Relaxed structures from a DFT study of randomly placed Si atoms on Ir sites in IrSi (Pnma); 3.0 per 100 lattice sites, or 6% of the Ir sites

They can include metastable forms, forms that only their symmetry keeps from distorting, and reference structures, such as a clean host or a free molecule. Many lattices were held, and may come from another functional. Learned potentials proposed many of the starting structures, and made any amorphous part.

A periodic cell (94 Ir and 106 Si atoms), relaxed in PBEsol with the lattice free:
200
Lattice="-5.4262 -3.4419 12.2039 -5.4237 13.7544 -0.0023 -10.8534 -6.8788 -6.1009" pbc="T T T"
Si -14.518 2.635 -5.573
Ir -10.841 -2.402 -4.938
Ir -10.828 -6.019 -4.813
Ir -13.521 4.414 -4.301
Ir -13.471 7.709 -4.264
Ir -13.558 0.859 -4.225
Si -11.804 -4.256 -3.535
Si -11.879 -0.823 -3.485
Si -11.863 2.552 -3.505
Si -11.77 6.025 -3.53
Si -11.766 9.457 -3.492
Si -9.813 0.848 -2.658
Si -15.305 4.226 -2.682
Si -9.781 7.741 -2.666
Si -9.801 -5.906 -2.633
Si -9.905 -2.526 -2.588
Si -15.327 0.797 -2.507
Si -9.912 4.282 -2.537
Ir -13.614 -4.309 -1.845
Ir -8.137 -4.228 -1.832
Ir -13.613 -0.922 -1.827
Ir -8.174 -0.92 -1.837
Ir -8.173 2.602 -1.827
Ir -13.583 2.721 -1.833
Ir -13.813 5.987 -1.804
Ir -8.125 6.066 -1.8
Ir -8.088 9.403 -1.8
Ir -5.32 5.94 -1.265
Ir -10.935 6.103 -1.273
Ir -10.878 -4.307 -1.25
Ir -5.469 -0.782 -1.197
Ir -10.896 -0.68 -1.173
Ir -10.872 2.392 -1.176
Ir -5.48 2.509 -1.225
Ir -16.275 2.61 -1.209
Ir -10.827 9.37 -1.243
Si -16.314 5.977 -0.931
Si -12.746 0.91 -0.596
Si -12.584 -2.603 -0.49
Si -7.096 -2.591 -0.451
Si -12.513 4.328 -0.472
Si -7.153 4.313 -0.463
Si -12.639 7.779 -0.47
Si -7.202 11.192 -0.46
Si -12.62 -5.946 -0.443
Si -7.263 0.842 -0.441
Si -1.766 0.838 -0.368
Si -18.081 4.159 -0.45
Si -7.116 7.732 -0.404
Si -14.48 -4.437 0.38
Si -9.157 -4.293 0.397
Si -9.059 -1.004 0.416
Si -3.76 2.538 0.439
Si -14.567 2.642 0.447
Si -9.057 2.709 0.43
Si -9.123 6.065 0.404
Si -9.106 9.409 0.449
Si -14.362 -0.773 0.47
Si -3.713 -0.849 0.497
Si -3.662 5.96 0.51
Si -14.336 6.039 0.571
Si -10.793 0.848 0.903
Si -16.058 -2.577 0.999
Ir -10.839 -6.205 1.123
Ir -16.229 4.505 1.124
Ir -10.897 -2.558 1.188
Ir -5.4 -2.589 1.222
Ir -16.119 0.803 1.247
Ir -10.814 4.338 1.204
Ir -5.416 4.32 1.235
Ir -10.864 7.686 1.248
Ir -5.412 11.17 1.249
Ir -5.577 0.867 1.318
Ir -5.378 7.689 1.261
Ir -13.545 -6.017 1.834
Ir -13.676 -2.669 1.785
Ir -8.135 -2.666 1.829
Ir -8.472 0.849 1.783
Ir -13.247 0.963 1.801
Ir -18.947 4.216 1.8
Ir -2.689 4.218 1.807
Ir -8.104 4.387 1.842
Ir -8.125 7.715 1.817
Ir -13.568 7.876 1.81
Ir -8.124 11.119 1.831
Ir -2.775 0.898 1.86
Ir -13.523 4.226 1.855
Si -17.452 -0.958 2.285
Si -6.543 12.898 2.386
Si -11.836 -4.367 2.538
Si -11.972 -0.987 2.617
Si -6.398 -0.906 2.622
Si -6.452 2.611 2.61
Si -17.155 2.658 2.553
Si -11.853 6.035 2.624
Si -11.795 9.45 2.614
Si -6.4 9.417 2.588
Si -11.784 2.728 2.67
Si -17.29 6.003 2.657
Si -6.395 6.022 2.654
Si -15.26 0.994 3.429
Si -15.309 -6.202 3.472
Si -9.933 -6.008 3.473
Si -15.268 -2.59 3.504
Si -9.9 -2.629 3.45
Si -4.42 -2.599 3.481
Si -15.248 4.349 3.495
Si -4.449 4.278 3.45
Si -9.779 4.354 3.482
Si -9.947 7.712 3.521
Si -4.538 0.918 3.579
Si -9.891 0.853 3.746
Ir -13.588 -7.791 4.296
Ir -13.822 -4.412 4.273
Ir -8.203 -4.345 4.286
Ir -8.155 -0.854 4.261
Ir -2.46 -0.869 4.329
Ir -18.722 -0.83 4.296
Ir -13.795 -0.767 4.278
Ir -13.553 2.479 4.291
Ir -8.158 2.459 4.28
Ir -18.968 2.674 4.272
Ir -13.578 6.182 4.273
Ir -8.16 6.163 4.309
Ir -8.156 9.339 4.263
Ir -10.991 -4.292 4.807
Ir -10.959 -0.957 4.803
Ir -16.307 -7.806 4.92
Ir -5.334 -0.921 4.88
Ir -16.256 2.628 4.856
Ir -10.854 2.775 4.931
Ir -16.266 6 4.881
Ir -10.877 9.503 4.858
Ir -5.498 2.812 5.033
Ir -10.88 5.854 4.974
Si -16.345 -4.306 5.082
Si -16.342 -0.873 5.11
Ir -5.456 5.797 5.057
Si -12.778 4.342 5.518
Si -12.696 -2.619 5.577
Si -7.193 -2.607 5.643
Si -7.075 0.788 5.633
Si -7.426 4.311 5.604
Si -12.589 -6.075 5.669
Si -18.204 -2.587 5.745
Si -12.56 0.862 5.68
Si -18.05 1.016 5.669
Si -17.951 4.319 5.7
Si -12.55 7.793 5.689
Si -7.04 7.756 5.686
Si -9.178 -4.284 6.493
Si -9.151 -0.943 6.496
Si -19.954 2.631 6.517
Si -9.123 9.461 6.497
Si -14.541 -7.765 6.57
Si -14.415 -4.36 6.62
Si -3.617 -0.909 6.575
Si -9.08 2.399 6.561
Si -14.54 2.569 6.56
Si -14.483 6.083 6.61
Si -9.077 6.204 6.572
Si -14.427 -0.824 6.654
Si -10.81 4.305 7.004
Ir -16.273 -2.609 7.142
Ir -10.892 -2.591 7.284
Ir -5.409 -2.617 7.337
Ir -16.253 0.724 7.266
Ir -10.838 0.81 7.304
Ir -16.108 4.327 7.32
Ir -10.808 7.786 7.332
Ir -10.835 -5.993 7.352
Ir -5.403 0.846 7.354
Ir -13.555 -6.098 7.923
Ir -13.567 -2.597 7.898
Ir -8.151 -2.614 7.894
Ir -8.119 0.71 7.935
Ir -13.216 4.254 7.908
Ir -8.462 4.29 7.905
Ir -13.557 0.935 7.962
Ir -13.543 7.849 7.961
Ir -8.026 7.876 7.954
Si -6.615 2.626 8.375
Si -11.817 -4.309 8.724
Si -11.837 -0.887 8.71
Si -6.403 -0.933 8.71
Si -11.849 6.17 8.734
Si -11.787 2.446 8.768
Si -11.833 9.489 8.753
Si -9.917 -2.604 9.545
Si -4.452 -2.603 9.575
Si -9.837 0.748 9.619
Si -9.802 7.835 9.604
Si -9.886 -6.001 9.671
Si -9.751 4.319 9.892
Ir -8.175 -4.249 10.429
Ir -8.171 -0.981 10.383
Ir -7.884 2.544 10.394
Ir -10.744 6.126 10.952
Ir -10.868 9.482 10.997
Si -7.222 0.69 11.77

A periodic cell (94 Ir and 106 Si atoms), relaxed in PBEsol with the lattice free:
200
Lattice="10.8095 3.4567 6.1089 -0.0137 -13.8024 6.1205 5.4174 -6.8983 -12.2476" pbc="T T T"
Ir 8.158 -5.939 -10.419
Si 6.36 -13.023 -8.79
Si 6.423 -5.963 -8.724
Si 6.872 -9.235 -8.545
Ir 7.789 -11.327 -7.908
Ir 8.454 -7.55 -7.914
Ir 5.536 -7.785 -7.375
Ir 10.847 -4.364 -7.361
Ir 5.417 -4.28 -7.37
Ir 5.402 -14.585 -7.309
Si 5.409 -10.71 -7.218
Si 10.807 -7.724 -7.009
Si 9.091 -12.959 -6.571
Si 9.001 -9.513 -6.595
Si 3.677 -5.977 -6.517
Si 9.106 -5.839 -6.394
Si 7.139 -18.128 -5.736
Si 7.332 -14.836 -5.746
Si 12.523 -4.238 -5.677
Si 7.2 -7.657 -5.606
Si 7.119 -4.284 -5.644
Si 7.182 -11.157 -5.534
Si 12.768 -7.797 -5.486
Si 5.421 -13.479 -5.024
Ir 5.44 -9.544 -4.966
Ir 10.838 -9.271 -4.976
Ir 5.448 -19.811 -4.92
Ir 5.539 -16.319 -4.904
Ir 10.777 -12.953 -4.925
Ir 11.001 -6.194 -4.937
Ir 5.464 -6.031 -4.891
Ir 8.41 -16.474 -4.351
Ir 7.793 -13.022 -4.314
Ir 8.153 -9.393 -4.317
Ir 2.703 -6.037 -4.292
Ir 13.833 -5.855 -4.34
Ir 2.732 -2.611 -4.274
Ir 8.154 -2.628 -4.278
Ir 13.56 -2.594 -4.321
Ir 13.518 -9.694 -4.244
Ir 8.203 -5.965 -4.218
Si 14.974 -7.852 -3.788
Si 9.88 -11.127 -3.572
Si 4.457 -18.098 -3.507
Si 9.749 -14.549 -3.502
Si 4.359 -11.108 -3.53
Si 4.482 -7.723 -3.5
Si 4.45 -4.33 -3.502
Si 9.922 -4.309 -3.54
Si 15.308 -4.118 -3.451
Si 9.859 -18.22 -3.446
Si 9.906 -7.712 -3.409
Si 4.388 -14.886 -3.34
Si 11.771 -12.924 -2.686
Si 6.462 -16.418 -2.622
Si 6.417 -9.457 -2.642
Si 11.816 -9.498 -2.572
Si 6.384 -6.025 -2.557
Si 11.907 -5.989 -2.606
Si 6.398 -2.61 -2.627
Si 11.793 -2.559 -2.646
Si 11.782 -16.337 -2.446
Si 6.48 -12.945 -2.297
Ir 13.474 -14.666 -1.854
Ir 2.656 -11.306 -1.856
Ir 8.107 -11.138 -1.897
Ir 2.62 -4.445 -1.867
Ir 8.13 -18.113 -1.801
Ir 8.076 -14.725 -1.83
Ir 13.497 -11.369 -1.822
Ir 8.191 -7.785 -1.781
Ir 2.677 -7.656 -1.822
Ir 8.125 -4.332 -1.801
Ir 13.569 -4.229 -1.822
Ir 13.883 -7.642 -1.745
Ir 10.766 -14.574 -1.297
Ir 10.804 -11.227 -1.258
Ir 5.362 -11.133 -1.301
Ir 10.83 -4.287 -1.276
Ir 5.385 -14.748 -1.2
Ir 5.425 -7.816 -1.241
Ir 11.022 -7.72 -1.235
Ir 5.373 -4.268 -1.225
Ir 5.374 -0.928 -1.232
Ir 10.792 -0.91 -1.246
Si 14.377 -9.591 -0.557
Si 3.587 -2.606 -0.623
Si 14.526 -16.361 -0.458
Si 9.037 -12.901 -0.473
Si 3.577 -9.483 -0.53
Si 9.046 -2.576 -0.462
Si 3.633 -16.414 -0.422
Si 9.072 -16.376 -0.412
Si 3.682 -12.987 -0.432
Si 14.49 -12.992 -0.404
Si 9.17 -9.485 -0.427
Si 3.758 -6.035 -0.442
Si 9.098 -6.039 -0.426
Si 14.374 -5.797 -0.337
Si 1.736 -4.447 0.337
Si 12.528 -14.661 0.439
Si 1.772 -11.354 0.402
Si 7.119 -11.183 0.389
Si 1.808 -7.667 0.398
Si 7.155 -4.324 0.43
Si 12.472 -4.21 0.449
Si 7.119 -0.885 0.393
Si 12.543 -0.874 0.44
Si 1.802 -0.703 0.386
Si 7.148 -14.675 0.514
Si 12.534 -11.265 0.461
Si 7.162 -7.773 0.468
Si 12.657 -7.729 0.576
Ir 10.832 -16.321 1.202
Ir 10.822 -12.979 1.227
Ir 5.297 -9.527 1.213
Ir 10.84 -6.052 1.241
Ir 5.239 -2.67 1.243
Ir 5.411 -16.404 1.254
Ir 5.387 -12.931 1.252
Ir 10.954 -9.442 1.261
Ir 5.418 -6.019 1.272
Ir 10.764 -2.554 1.299
Ir 2.414 -2.618 1.661
Ir 2.628 -13.006 1.798
Ir 13.555 -12.968 1.836
Ir 8.094 -12.872 1.775
Ir 13.818 -9.555 1.793
Ir 2.42 -9.506 1.754
Ir 8.142 -9.533 1.785
Ir 2.698 -6.002 1.835
Ir 8.025 -2.553 1.78
Ir 8.14 0.774 1.818
Ir 8.103 -6.025 1.858
Ir 13.543 -5.884 1.87
Si 4.286 -0.858 2.32
Si 4.427 -14.671 2.596
Si 9.801 -14.645 2.611
Si 4.383 -11.242 2.578
Si 9.892 -11.218 2.586
Si 4.426 -7.781 2.562
Si 9.824 -7.755 2.599
Si 4.319 -4.353 2.632
Si 9.797 -4.327 2.589
Si 9.771 -0.866 2.656
Si 6.373 -9.518 3.399
Si 6.255 -2.703 3.393
Si 0.849 -13.012 3.526
Si 11.752 -12.966 3.516
Si 6.334 -12.921 3.537
Si 11.768 -9.465 3.547
Si 11.812 -6.027 3.486
Si 11.827 0.844 3.464
Si 6.499 0.948 3.488
Si 6.323 -6.073 3.563
Si 11.678 -2.605 3.566
Si 1.097 -9.491 3.695
Ir 2.645 -11.386 4.222
Ir 8.063 -7.851 4.249
Ir 2.691 -7.691 4.234
Ir 13.499 -14.667 4.292
Ir 8.056 -14.635 4.26
Ir 2.66 -14.547 4.27
Ir 8.083 -11.243 4.258
Ir 13.459 -11.207 4.32
Ir 7.999 -4.178 4.25
Ir 7.786 -1.001 4.342
Ir 10.77 -11.219 4.886
Ir 5.377 -11.06 4.95
Ir 5.226 -4.262 4.908
Ir 10.773 2.402 4.935
Ir 5.376 -7.946 4.966
Ir 10.75 -7.585 4.981
Ir 10.748 -4.491 4.995
Ir 10.644 -0.684 4.972
Si 3.541 -9.568 5.455
Si 8.863 -6.003 5.493
Si 8.839 0.9 5.476
Si 9.112 -12.974 5.623
Si 3.782 -12.929 5.649
Si 9.041 -9.515 5.63
Si 9.144 -2.631 5.623
Si 7.231 -11.352 6.495
Si 7.193 -7.659 6.543
Si 7.003 -4.29 6.51
Si 12.495 -11.26 6.572
Si 5.453 -9.532 7.003
Si 10.839 -6.058 7.014
Si 10.847 0.961 6.977
Ir 10.815 -13.005 7.348
Ir 10.798 -2.585 7.341
Ir 5.443 -12.895 7.361
Ir 10.662 -9.478 7.37
Ir 7.787 -9.509 7.878
Ir 8.283 -5.937 7.894
Si 9.808 -11.269 8.68
Si 9.715 -7.847 8.731
Si 9.842 -4.277 8.798
Ir 8.092 -11.055 10.339
Ir 10.765 -7.715 10.963

A periodic cell (94 Ir and 106 Si atoms), relaxed in PBEsol with the lattice free:
200
Lattice="5.451 -10.2713 -6.0834 -10.8978 -10.2648 -0.0074 -5.4714 6.8585 -12.2025" pbc="T T T"
Si -9.125 -11.147 -17.846
Ir -5.364 -9.422 -17.073
Ir -5.448 -5.964 -17.097
Ir -10.906 -12.757 -16.985
Ir -8.121 -9.454 -16.461
Ir -2.74 -5.965 -16.467
Ir -2.757 -2.503 -16.456
Si -1.111 -4.232 -15.88
Si -11.906 -11.059 -15.668
Si -6.403 -11.125 -15.672
Si -6.446 -7.689 -15.729
Si -6.408 -4.268 -15.682
Si -4.493 -9.39 -14.858
Si -4.447 0.93 -14.88
Si -9.946 -12.629 -14.814
Si -9.863 -9.398 -14.818
Si -4.483 -5.997 -14.819
Si -4.54 -2.494 -14.781
Si -9.962 -6.033 -14.727
Ir -2.791 -0.849 -14.055
Ir -2.785 -7.796 -14.028
Ir -13.672 -7.557 -14.046
Ir -8.231 -7.642 -14.028
Ir -8.148 -4.224 -14.009
Ir -8.203 -0.99 -14.01
Ir -8.465 -14.384 -13.922
Ir -8.181 -11.219 -13.946
Ir -2.463 -4.26 -13.931
Ir -5.516 -7.687 -13.457
Ir -5.439 -11.069 -13.381
Ir -0.046 -7.588 -13.396
Ir -5.326 -4.286 -13.447
Ir -10.903 -4.236 -13.444
Ir -5.521 -0.619 -13.409
Ir -10.95 -10.933 -13.285
Ir -5.505 2.43 -13.341
Ir -10.969 -7.947 -13.237
Si -0.079 -4.341 -13.124
Si -7.431 0.868 -12.797
Si -6.977 -12.836 -12.686
Si -7.241 -9.391 -12.695
Si -12.587 -5.923 -12.688
Si -1.737 -9.391 -12.603
Si -1.876 -6.115 -12.593
Si -7.164 -5.93 -12.648
Si -12.633 -2.59 -12.604
Si -7.158 -2.59 -12.617
Si -1.814 -2.425 -12.644
Si -2.004 0.898 -12.647
Si -3.811 -7.698 -11.79
Si -9.048 -7.579 -11.762
Si -9.169 -4.277 -11.805
Si -14.645 -4.2 -11.823
Si -3.786 -0.911 -11.844
Si -9.186 2.594 -11.758
Si -3.659 2.757 -11.756
Si -9.103 -11.358 -11.715
Si -3.686 -11.091 -11.675
Si 1.711 -7.652 -11.726
Si -3.642 -4.273 -11.679
Si -9.121 -0.926 -11.698
Si -9.012 -14.371 -11.593
Si -5.491 0.934 -11.267
Si -10.688 -9.433 -11.18
Ir -0.016 -2.67 -11.082
Ir -0.007 -9.412 -10.996
Ir -5.52 -9.324 -10.97
Ir -10.914 -5.988 -10.988
Ir 0.016 -5.759 -11.023
Ir -5.443 -2.586 -10.985
Ir -5.444 4.288 -10.952
Ir -5.353 -12.9 -10.882
Ir -5.43 -5.9 -10.941
Ir -10.878 -2.597 -10.913
Ir -8.15 -16.213 -10.386
Ir -2.452 -12.874 -10.382
Ir -8.312 -9.483 -10.441
Ir -2.756 -9.301 -10.373
Ir -8.163 -5.888 -10.381
Ir -13.614 -5.792 -10.372
Ir -13.615 -2.617 -10.376
Ir -2.731 -2.403 -10.351
Ir -7.948 0.899 -10.43
Ir -3.11 0.86 -10.438
Ir -2.724 -6.119 -10.333
Ir -8.171 -2.709 -10.295
Si -7.711 -12.886 -10.127
Si -1.31 -4.259 -9.821
Si -12.012 -7.709 -9.695
Si -1.044 -0.725 -9.709
Si -6.406 -18.004 -9.553
Si -6.229 -11.025 -9.574
Si -1.073 -10.98 -9.559
Si -6.42 -7.624 -9.594
Si -0.941 -7.648 -9.624
Si -6.546 -0.975 -9.598
Si -6.261 -14.75 -9.512
Si -11.896 -4.264 -9.527
Si -6.412 -4.273 -9.513
Si -6.496 2.707 -9.544
Si -10.044 -12.758 -8.855
Si -9.983 -6.012 -8.761
Si -4.458 -9.383 -8.682
Si 0.982 -9.385 -8.721
Si 1.068 -6.018 -8.717
Si -4.43 -2.553 -8.734
Si -4.38 4.252 -8.713
Si -4.422 -16.352 -8.627
Si -4.412 -12.87 -8.65
Si -9.705 -9.437 -8.556
Si -4.499 -5.964 -8.621
Si -9.938 -2.595 -8.629
Si -4.57 0.832 -8.48
Ir -8.181 -11.399 -8.137
Ir -8.355 -14.354 -8.014
Ir -8.202 -7.603 -7.977
Ir -2.79 2.49 -7.964
Ir -2.757 -14.541 -7.88
Ir -2.765 -11.174 -7.908
Ir -2.74 -7.705 -7.907
Ir 2.725 -7.739 -7.916
Ir -8.205 -4.435 -7.875
Ir -8.219 -0.707 -7.929
Ir -2.775 -0.739 -7.948
Ir -2.528 -4.265 -7.837
Ir -10.94 -7.757 -7.459
Ir -10.93 -11.114 -7.411
Ir -0.044 -11.017 -7.353
Ir -0.005 -7.646 -7.366
Ir -5.448 -18.08 -7.307
Ir -5.508 -14.59 -7.284
Ir -5.477 -11.129 -7.308
Ir -5.482 -7.728 -7.327
Ir -10.979 -4.363 -7.284
Ir -5.512 -1.053 -7.261
Ir -5.396 -4.094 -7.228
Si -0.126 -4.214 -7.007
Si -7.22 -9.457 -6.662
Si -7.43 -2.572 -6.681
Si -7.178 -16.27 -6.598
Si -12.721 -6.009 -6.615
Si -1.747 -16.319 -6.54
Si -7.137 -12.818 -6.491
Si -1.755 -12.835 -6.51
Si -1.799 -9.419 -6.535
Si 3.676 -9.42 -6.498
Si -1.809 -6.112 -6.496
Si -7.135 -6.021 -6.494
Si -1.925 -2.413 -6.497
Si -1.746 0.897 -6.528
Si -9.238 -11.137 -5.718
Si -3.724 -7.769 -5.67
Si -9.157 -7.732 -5.727
Si 1.698 -7.704 -5.682
Si -3.704 -0.694 -5.688
Si -3.669 -14.57 -5.609
Si -3.712 -11.134 -5.622
Si 1.731 -11.092 -5.642
Si -9.123 -4.374 -5.61
Si -3.634 -4.398 -5.59
Si 1.909 -4.246 -5.576
Si -5.441 -2.552 -5.175
Ir 0.03 -5.77 -4.989
Ir -10.897 -9.382 -4.923
Ir -5.452 -9.406 -4.888
Ir 0.003 -9.408 -4.873
Ir -10.885 -6.103 -4.906
Ir -5.405 -6.013 -4.869
Ir -0.126 -2.705 -4.931
Ir -5.409 -16.248 -4.838
Ir -5.451 -12.918 -4.792
Ir -8.169 -9.463 -4.404
Ir -2.711 -12.822 -4.26
Ir -8.225 -12.715 -4.304
Ir -2.701 -9.426 -4.287
Ir 2.743 -6.06 -4.305
Ir -3.048 -2.509 -4.31
Ir -2.72 0.922 -4.287
Ir -8.156 -6.104 -4.25
Ir -2.681 -6.107 -4.226
Si -6.392 -11.125 -3.506
Si -6.405 -7.75 -3.475
Si -0.948 -7.677 -3.53
Si -6.485 -4.439 -3.455
Si -0.995 -0.851 -3.546
Si -6.442 -14.582 -3.444
Si -1.061 -4.289 -3.447
Si -9.888 -9.42 -2.703
Si -4.485 -9.424 -2.652
Si -4.43 -6.066 -2.579
Si 0.917 -2.55 -2.56
Si -4.498 -2.533 -2.383
Ir -8.183 -11.105 -1.841
Ir -8.169 -7.812 -1.822
Ir -2.761 -4.143 -1.845
Ir -2.741 -0.868 -1.832
Ir -5.474 -4.374 -1.266
Ir -5.445 -7.737 -1.205
Ir -0.026 -0.75 -1.244
Si -1.68 -2.527 -0.454
